Relaxed crystal structures

Tm4Co2Cd3 (P2/m), relaxed in r2SCAN:
{"group": "P2/m", "cell": {"a": 7.337, "b": 3.497, "c": 8.015, "beta": 108.24}, "sites": [["Tm", "2m", 0.0881, 0, 0.7199], ["Tm", "2m", 0.3931, 0, 0.1889], ["Co", "2n", 0.3497, 0.5, 0.9003], ["Cd", "1b", 0, 0.5, 0], ["Cd", "2n", 0.2975, 0.5, 0.5052]]}

ZrFeAl (Imma), relaxed in r2SCAN:
{"group": "Imma", "cell": {"a": 5.241, "b": 5.134, "c": 7.216}, "sites": [["Zr", "4e", 0, 0.25, 0.1295], ["Fe", "4b", 0, 0, 0.5], ["Al", "4d", 0.25, 0.25, 0.75]]}
